Relaxed structures: P-3m1 SrMg2N2(0001) on P41212 SiO2(101)

7 cells of SrMg2N2(0001) on 2 of SiO2(101), with [1-540] along [1-1-1]; the film is strained by +3.9% and +2.5% in the plane and −1.6% along its normal. The learned potential PET-MAD placed the film on the substrate, for up to three pairs of terminations. DFT then relaxed up to 6 Å on each side of the interface, with the rest of the substrate held and the rest of the film rigid, and the same atoms of each slab alone.

The interface (42 Mg, 42 N, 80 O, 40 Si and 21 Sr atoms), relaxed in r2SCAN+rVV10:
225
Lattice="4.9536 8.4577 0 -4.9536 8.4577 0 0 0 51.84" pbc="T T F"
O -1.046 5.023 6.756
O -1.047 13.48 6.756
O -1.033 7.579 7.91
O 3.921 7.579 7.91
Si -0.746 5.911 7.971
Si -0.746 14.369 7.971
O 0.823 5.942 8.511
O 0.823 14.4 8.511
O -0.398 1.629 8.721
O -2.837 9.314 8.722
O 2.117 9.314 8.722
O -0.398 10.087 8.721
Si 1.109 2.041 8.829
Si 1.109 10.499 8.829
Si -1.317 8.712 8.957
Si 3.637 8.712 8.957
O 1.571 3.469 9.174
O 1.571 11.927 9.174
O -1.627 5.465 9.333
O -1.627 13.923 9.333
Si 1.78 5.123 9.466
Si 1.78 13.581 9.466
O -1.165 8.297 10.499
O 3.789 8.297 10.499
O 1.321 5.317 10.991
O 1.321 13.775 10.991
Si -0.966 8.776 12.037
Si 3.987 8.776 12.037
O -1.3 10.358 12.039
O 3.653 10.358 12.039
Si 0.964 4.868 12.479
O -4.385 8.535 12.469
O 0.569 8.535 12.469
Si 0.964 13.326 12.479
O -0.569 4.381 12.573
O -0.569 12.838 12.573
O 1.908 3.646 12.946
O 1.908 12.104 12.946
Si -1.513 3.158 13.039
O -1.908 7.95 13.05
O 3.046 7.95 13.05
Si -1.513 11.616 13.039
O 1.174 6.131 13.459
Si -3.441 7.708 13.483
Si 1.512 7.708 13.483
O 1.174 14.589 13.459
O -1.174 2.687 14.544
O -1.174 11.144 14.544
O -3.651 8.242 14.989
O 1.303 8.242 14.989
Si -0.964 3.22 16.05
O -1.302 4.797 16.075
Si -0.964 11.678 16.05
O -1.303 13.255 16.075
O 0.569 2.978 16.484
Si -3.989 7.77 16.495
Si 0.964 7.77 16.495
O 0.569 11.436 16.484
O -0.569 7.282 16.588
O -0.569 15.74 16.588
O -3.046 6.547 16.961
O 1.908 6.547 16.961
Si -1.513 6.06 17.054
Si 3.441 6.06 17.054
O -1.908 10.851 17.065
O 3.046 10.851 17.065
O -3.779 9.033 17.474
O 1.174 9.033 17.474
Si -3.441 10.61 17.498
Si 1.512 10.61 17.498
O -1.174 5.588 18.559
O -1.174 14.046 18.559
O 1.302 2.685 19.005
O 1.303 11.143 19.005
Si -0.964 6.121 20.065
O -1.302 7.698 20.09
O 3.651 7.698 20.09
Si -0.964 14.579 20.065
Si 0.964 2.213 20.51
O 0.569 5.88 20.499
Si 0.964 10.671 20.51
O 0.569 14.337 20.499
O -0.569 1.726 20.603
O -0.569 10.183 20.603
O -3.046 9.449 20.976
O 1.908 9.449 20.976
O -1.908 5.295 21.08
O 3.046 5.295 21.08
Si -1.513 8.961 21.069
Si 3.441 8.961 21.069
O 1.189 3.472 21.481
Si 1.506 5.05 21.522
O 1.18 11.93 21.473
Si 1.512 13.5 21.535
O 3.837 8.478 22.54
O -1.101 8.564 22.568
O 1.181 5.548 23.028
O 1.324 13.893 23.101
Si -0.487 9.186 23.926
O -3.929 8.281 24.014
O 1.057 8.704 24.047
Si 4.472 8.886 23.957
O -0.547 10.797 24.01
O -0.415 2.01 24.175
Si 1.607 5.144 24.537
O -1.856 13.009 24.457
O -1.944 3.987 24.582
Si 1.761 13.438 24.597
O 3.505 8.192 25.064
O -1.435 8.56 25.092
Si -2.943 7.959 25.246
Si -0.945 11.859 25.24
Si -0.745 3.143 25.331
O 0.624 4.116 25.308
Si 1.9 8.091 25.293
O -2.726 6.324 25.417
O 1.501 6.499 25.449
O 0.522 12.784 25.465
O -3.514 8.385 26.66
O 1.427 8.7 26.678
N -0.926 2.647 26.899
Mg 0.999 3.579 27.644
Mg 0.777 6.964 27.611
Mg 0.222 12.845 27.597
Mg 0.022 0.909 27.683
Mg -2.599 6.82 27.685
Mg 2.2 10.265 27.671
Mg -1.329 9.743 27.875
N 1.654 5.316 28.607
N -0.926 7.685 28.589
N 0.326 11.066 28.593
N 0.843 14.447 28.698
N -3.342 10.317 28.782
N 3.241 9.014 28.983
Sr 3.614 6.747 29.789
Sr -2.043 11.829 30.201
Sr -2.823 8.159 30.335
Sr 0.842 9.216 30.254
Sr -0.003 5.792 30.387
Sr 1.416 12.84 30.445
Sr -0.54 2.009 30.485
N 0.752 3.688 32.105
N -2.09 6.064 32.099
N 1.41 7.268 32.098
N -4.862 8.538 32.127
N -1.368 9.697 32.109
N 2.194 10.9 32.106
N -0.642 13.302 32.086
Mg 2.21 5.309 32.596
Mg 2.9 8.818 32.58
Mg 0.026 11.263 32.641
Mg 0.71 14.964 32.603
Mg -1.365 4.071 32.674
Mg -0.672 7.713 32.655
Mg -3.428 10.127 32.659
Mg 0.752 3.663 34.265
Mg -2.079 6.08 34.265
Mg 1.46 7.288 34.265
Mg -4.91 8.496 34.265
Mg -1.371 9.705 34.265
Mg 2.167 10.913 34.265
Mg -0.664 13.329 34.265
N -1.369 4.064 34.827
N 2.17 5.272 34.827
N -0.661 7.688 34.827
N 2.877 8.897 34.827
N -3.492 10.105 34.827
N 0.047 11.313 34.827
N 0.754 14.938 34.827
Sr -0.662 2.051 36.576
Sr 0.046 5.676 36.576
Sr 3.584 6.884 36.576
Sr -2.785 8.092 36.576
Sr 0.753 9.3 36.576
Sr -2.077 11.717 36.576
Sr 1.461 12.925 36.576
N 0.753 3.665 38.325
N -2.077 6.081 38.325
N 1.461 7.289 38.325
N -4.908 8.498 38.325
N -1.37 9.706 38.325
N 2.169 10.914 38.325
N -0.662 13.331 38.325
Mg -1.366 4.064 38.886
Mg 2.172 5.272 38.886
Mg -0.659 7.688 38.886
Mg 2.88 8.897 38.886
Mg -3.489 10.105 38.886
Mg 0.049 11.313 38.886
Mg 0.757 14.938 38.886
Mg 0.752 3.663 40.498
Mg -2.079 6.08 40.498
Mg 1.46 7.288 40.498
Mg -4.91 8.496 40.498
Mg -1.371 9.705 40.498
Mg 2.167 10.913 40.498
Mg -0.664 13.329 40.498
N -1.367 4.065 41.052
N 2.172 5.273 41.052
N -0.659 7.69 41.052
N 2.879 8.898 41.052
N -3.49 10.106 41.052
N 0.049 11.315 41.052
N 0.756 14.939 41.052
Sr -0.663 2.061 42.801
Sr 0.044 5.685 42.801
Sr 3.583 6.894 42.801
Sr -2.786 8.102 42.801
Sr 0.752 9.31 42.801
Sr -2.079 11.726 42.801
Sr 1.46 12.935 42.801
N 0.741 3.673 44.547
N -2.09 6.09 44.547
N 1.448 7.298 44.547
N -4.921 8.506 44.547
N -1.383 9.714 44.547
N 2.156 10.923 44.547
N -0.675 13.339 44.547
Mg -1.386 4.078 45.11
Mg 2.152 5.286 45.11
Mg -0.679 7.703 45.11
Mg 2.86 8.911 45.11
Mg -3.509 10.119 45.11
Mg 0.029 11.328 45.11
Mg 0.737 14.952 45.11

The strained slab of P-3m1 SrMg2N2(0001) alone (42 Mg, 42 N and 21 Sr atoms), relaxed in r2SCAN+rVV10:
105
Lattice="4.9536 8.4577 0 -4.9536 8.4577 0 0 0 30.24" pbc="T T F"
Mg 0.778 3.661 6.585
Mg -2.053 6.077 6.585
Mg 1.486 7.285 6.585
Mg -4.883 8.494 6.585
Mg -1.345 9.701 6.585
Mg 2.194 10.91 6.585
Mg -0.636 13.327 6.585
N -1.349 4.066 7.158
N 2.19 5.274 7.158
N -0.641 7.69 7.158
N 2.897 8.898 7.158
N -3.472 10.107 7.159
N 0.067 11.315 7.159
N 0.774 14.94 7.158
Sr -0.646 2.057 8.89
Sr 0.06 5.682 8.889
Sr 3.599 6.889 8.888
Sr -2.77 8.098 8.89
Sr 0.769 9.306 8.888
Sr -2.061 11.723 8.888
Sr 1.477 12.93 8.889
N 0.757 3.674 10.634
N -2.073 6.091 10.634
N 1.465 7.299 10.634
N -4.904 8.508 10.634
N -1.366 9.716 10.634
N 2.173 10.924 10.634
N -0.658 13.34 10.634
Mg -1.363 4.075 11.197
Mg 2.175 5.284 11.196
Mg -0.655 7.7 11.196
Mg 2.883 8.908 11.196
Mg -3.486 10.117 11.197
Mg 0.052 11.325 11.196
Mg 0.759 14.95 11.196
Mg 0.753 3.678 12.811
Mg -2.078 6.094 12.811
Mg 1.461 7.303 12.811
Mg -4.909 8.511 12.811
Mg -1.37 9.719 12.811
Mg 2.168 10.927 12.811
Mg -0.663 13.344 12.811
N -1.367 4.078 13.373
N 2.171 5.286 13.373
N -0.66 7.703 13.373
N 2.878 8.911 13.373
N -3.49 10.119 13.373
N 0.048 11.328 13.373
N 0.756 14.952 13.373
Sr -0.661 2.065 15.122
Sr 0.047 5.69 15.122
Sr 3.585 6.898 15.122
Sr -2.784 8.107 15.122
Sr 0.754 9.315 15.122
Sr -2.076 11.731 15.122
Sr 1.462 12.94 15.122
N 0.754 3.679 16.871
N -2.076 6.096 16.871
N 1.462 7.304 16.871
N -4.907 8.512 16.871
N -1.369 9.72 16.871
N 2.17 10.929 16.871
N -0.661 13.345 16.871
Mg -1.365 4.078 17.432
Mg 2.173 5.286 17.432
Mg -0.658 7.703 17.432
Mg 2.881 8.911 17.432
Mg -3.488 10.119 17.432
Mg 0.05 11.328 17.432
Mg 0.758 14.952 17.432
Mg 0.753 3.678 19.044
Mg -2.078 6.094 19.044
Mg 1.461 7.303 19.044
Mg -4.909 8.511 19.044
Mg -1.37 9.719 19.044
Mg 2.168 10.927 19.044
Mg -0.663 13.344 19.044
N -1.366 4.08 19.598
N 2.173 5.288 19.598
N -0.658 7.704 19.598
N 2.88 8.913 19.598
N -3.489 10.121 19.598
N 0.05 11.329 19.598
N 0.757 14.954 19.598
Sr -0.662 2.075 21.348
Sr 0.045 5.7 21.348
Sr 3.584 6.908 21.348
Sr -2.785 8.116 21.348
Sr 0.753 9.325 21.348
Sr -2.078 11.741 21.348
Sr 1.461 12.949 21.348
N 0.034 0.063 23.093
N 0.742 3.688 23.093
N -2.089 6.104 23.093
N 1.449 7.312 23.093
N -1.382 9.729 23.093
N 2.157 10.937 23.093
N -0.674 13.354 23.093
Mg -1.385 4.093 23.656
Mg 2.153 5.301 23.656
Mg -0.678 7.717 23.656
Mg 2.861 8.926 23.656
Mg -3.508 10.134 23.656
Mg 0.03 11.342 23.656
Mg 0.738 14.967 23.656
